Relaxed structures: P63/mmc MoS2(0001) on Fm-3m PbTe(111)

9 cells of MoS2(0001) on 4 of PbTe(111), with [1-210] along [01-1]; the film is strained by −3.4% and −3.4% in the plane and +2.1% along its normal. The learned potential PET-MAD placed the film on the substrate, for up to three pairs of terminations. DFT then relaxed up to 6 Å on each side of the interface, with the rest of the substrate held and the rest of the film rigid, and the same atoms of each slab alone.

The interface (36 Mo, 24 Pb, 72 S and 24 Te atoms), relaxed in r2SCAN+rVV10:
156
Lattice="4.6017 7.9703 0 -9.2034 0 0 0 0 60.48" pbc="T T F"
Pb -4.591 0.081 6.983
Pb 0.011 0.081 6.983
Te -4.608 2.635 8.468
Te -0.006 2.635 8.468
Te -2.294 6.653 8.452
Te 2.307 6.653 8.452
Pb -6.903 1.402 10.221
Pb -2.301 1.402 10.221
Pb -4.594 5.352 10.549
Pb 0.008 5.352 10.549
Te -4.602 0 12.28
Te 0 0 12.28
Te -2.301 3.985 12.28
Te 2.301 3.985 12.28
Pb -4.602 2.657 14.159
Pb 0 2.657 14.159
Pb -2.301 6.642 14.159
Pb 2.301 6.642 14.159
Te -6.902 1.328 16.037
Te -2.301 1.328 16.037
Te -4.602 5.314 16.037
Te 0 5.314 16.037
Pb -4.602 0 17.916
Pb 0 0 17.916
Pb -2.301 3.985 17.916
Pb 2.301 3.985 17.916
Te -4.602 2.657 19.795
Te 0 2.657 19.795
Te -2.301 6.642 19.795
Te 2.301 6.642 19.795
Pb -6.902 1.328 21.673
Pb -2.301 1.328 21.673
Pb -4.602 5.314 21.673
Pb 0 5.314 21.673
Te -4.604 0.008 23.54
Te 0.004 0.01 23.542
Te -2.301 3.981 23.529
Te 2.3 4.001 23.536
Pb -2.297 6.609 25.257
Pb 2.305 6.622 25.265
Pb -4.595 2.577 25.583
Pb 0.002 2.578 25.585
Te -6.907 1.218 27.298
Te -4.638 5.38 27.318
Te 0.034 5.383 27.32
Te -2.306 1.308 27.359
Pb -6.902 3.832 28.672
Pb -2.301 3.964 28.677
S -5.361 2.617 31.539
S 0.764 2.617 31.539
S -3.83 5.274 31.544
S -0.767 5.274 31.544
S -2.299 7.928 31.536
S 0.77 7.932 31.545
S 3.835 7.932 31.545
S -2.299 2.606 31.568
S 2.303 5.294 31.562
Mo -6.901 1.731 33.127
Mo -3.837 1.728 33.147
Mo -0.761 1.728 33.147
Mo -5.365 4.39 33.137
Mo -2.299 4.388 33.143
Mo 0.768 4.39 33.137
Mo -3.832 7.047 33.137
Mo -0.766 7.047 33.137
Mo 2.303 7.056 33.15
S -5.373 2.619 34.728
S -2.299 2.616 34.737
S 0.776 2.619 34.728
S -3.833 5.275 34.731
S -0.764 5.275 34.731
S 2.303 5.274 34.732
S -2.299 7.935 34.726
S 0.763 7.932 34.739
S 3.843 7.932 34.739
S -6.903 1.732 37.854
S -3.835 1.732 37.854
S -0.767 1.732 37.854
S -5.369 4.389 37.854
S -2.301 4.389 37.854
S 0.767 4.389 37.854
S -3.835 7.046 37.854
S -0.767 7.046 37.854
S 2.3 7.046 37.854
Mo -5.369 2.618 39.443
Mo -2.301 2.618 39.443
Mo 0.767 2.618 39.443
Mo -3.835 5.274 39.443
Mo -0.767 5.274 39.443
Mo 2.3 5.274 39.443
Mo -2.301 7.931 39.443
Mo 0.767 7.931 39.443
Mo 3.834 7.931 39.443
S -6.903 1.732 41.032
S -3.835 1.732 41.032
S -0.767 1.732 41.032
S -5.369 4.389 41.032
S -2.301 4.389 41.032
S 0.767 4.389 41.032
S -3.835 7.046 41.032
S -0.767 7.046 41.032
S 2.3 7.046 41.032
S -5.369 2.618 44.189
S -2.301 2.618 44.189
S 0.767 2.618 44.189
S -3.835 5.274 44.189
S -0.767 5.274 44.189
S 2.3 5.274 44.189
S -2.301 7.931 44.189
S 0.767 7.931 44.189
S 3.834 7.931 44.189
Mo -6.903 1.732 45.778
Mo -3.835 1.732 45.778
Mo -0.767 1.732 45.778
Mo -5.369 4.389 45.778
Mo -2.301 4.389 45.778
Mo 0.767 4.389 45.778
Mo -3.835 7.046 45.778
Mo -0.767 7.046 45.778
Mo 2.3 7.046 45.778
S -5.369 2.618 47.367
S -2.301 2.618 47.367
S 0.767 2.618 47.367
S -3.835 5.274 47.367
S -0.767 5.274 47.367
S 2.3 5.274 47.367
S -2.301 7.931 47.367
S 0.767 7.931 47.367
S 3.834 7.931 47.367
S -6.906 1.74 50.404
S -3.838 1.74 50.404
S -0.77 1.74 50.404
S -5.372 4.396 50.404
S -2.304 4.396 50.404
S 0.764 4.396 50.404
S -3.838 7.053 50.404
S -0.77 7.053 50.404
S 2.298 7.053 50.404
Mo -5.37 2.624 51.994
Mo -2.303 2.624 51.994
Mo 0.765 2.624 51.994
Mo -3.837 5.28 51.994
Mo -0.769 5.28 51.994
Mo 2.299 5.28 51.994
Mo -2.303 7.937 51.994
Mo 0.765 7.937 51.994
Mo 3.833 7.937 51.994
S -6.905 1.74 53.584
S -3.838 1.74 53.584
S -0.77 1.74 53.584
S -5.372 4.396 53.584
S -2.304 4.396 53.584
S 0.764 4.396 53.584
S -3.838 7.053 53.584
S -0.77 7.053 53.584
S 2.298 7.053 53.584

The strained slab of P63/mmc MoS2(0001) alone (36 Mo and 72 S atoms), relaxed in r2SCAN+rVV10:
108
Lattice="4.6017 7.9703 0 -9.2034 0 0 0 0 35.84" pbc="T T F"
S -5.369 2.613 6.946
S -2.302 2.613 6.947
S 0.767 2.613 6.946
S -3.835 5.269 6.946
S -0.768 5.269 6.946
S 2.3 5.27 6.947
S -2.301 7.927 6.946
S 0.767 7.927 6.946
S 3.834 7.927 6.946
Mo -6.904 1.726 8.536
Mo -3.836 1.726 8.536
Mo -0.768 1.726 8.536
Mo -5.37 4.383 8.537
Mo -2.302 4.383 8.537
Mo 0.765 4.382 8.536
Mo -3.836 7.04 8.536
Mo -0.768 7.039 8.536
Mo 2.3 7.039 8.536
S -5.369 2.614 10.126
S -2.301 2.613 10.126
S 0.766 2.613 10.125
S -3.836 5.27 10.126
S -0.768 5.27 10.125
S 2.3 5.27 10.126
S -2.301 7.926 10.125
S 0.766 7.926 10.125
S 3.834 7.927 10.125
S -6.909 1.72 13.164
S -3.842 1.72 13.164
S -0.774 1.72 13.164
S -5.375 4.377 13.164
S -2.308 4.377 13.164
S 0.76 4.377 13.164
S -3.842 7.034 13.164
S -0.774 7.034 13.164
S 2.294 7.034 13.164
Mo -5.375 2.606 14.753
Mo -2.308 2.606 14.753
Mo 0.76 2.606 14.753
Mo -3.842 5.263 14.753
Mo -0.774 5.263 14.753
Mo 2.294 5.263 14.753
Mo -2.308 7.92 14.753
Mo 0.76 7.92 14.753
Mo 3.828 7.92 14.753
S -6.909 1.72 16.342
S -3.842 1.72 16.342
S -0.774 1.72 16.342
S -5.375 4.377 16.342
S -2.308 4.377 16.342
S 0.76 4.377 16.342
S -3.842 7.034 16.342
S -0.774 7.034 16.342
S 2.294 7.034 16.342
S -5.375 2.606 19.498
S -2.308 2.606 19.498
S 0.76 2.606 19.498
S -3.842 5.263 19.498
S -0.774 5.263 19.498
S 2.294 5.263 19.498
S -2.308 7.92 19.498
S 0.76 7.92 19.498
S 3.828 7.92 19.498
Mo -6.909 1.72 21.087
Mo -3.842 1.72 21.087
Mo -0.774 1.72 21.087
Mo -5.375 4.377 21.087
Mo -2.308 4.377 21.087
Mo 0.76 4.377 21.087
Mo -3.842 7.034 21.087
Mo -0.774 7.034 21.087
Mo 2.294 7.034 21.087
S -5.375 2.606 22.676
S -2.308 2.606 22.676
S 0.76 2.606 22.676
S -3.842 5.263 22.676
S -0.774 5.263 22.676
S 2.294 5.263 22.676
S -2.308 7.92 22.676
S 0.76 7.92 22.676
S 3.828 7.92 22.676
S -6.912 1.728 25.714
S -3.844 1.728 25.714
S -0.777 1.728 25.714
S -5.378 4.385 25.714
S -2.31 4.385 25.714
S 0.757 4.385 25.714
S -3.844 7.042 25.714
S -0.777 7.042 25.714
S 2.291 7.042 25.714
Mo -5.377 2.612 27.304
Mo -2.309 2.612 27.304
Mo 0.759 2.612 27.304
Mo -3.843 5.269 27.304
Mo -0.775 5.269 27.304
Mo 2.293 5.269 27.304
Mo -2.309 7.926 27.304
Mo 0.759 7.926 27.304
Mo 3.827 7.926 27.304
S -6.912 1.728 28.894
S -3.844 1.728 28.894
S -0.776 1.728 28.894
S -5.378 4.385 28.894
S -2.31 4.385 28.894
S 0.758 4.385 28.894
S -3.844 7.042 28.894
S -0.776 7.042 28.894
S 2.292 7.042 28.894
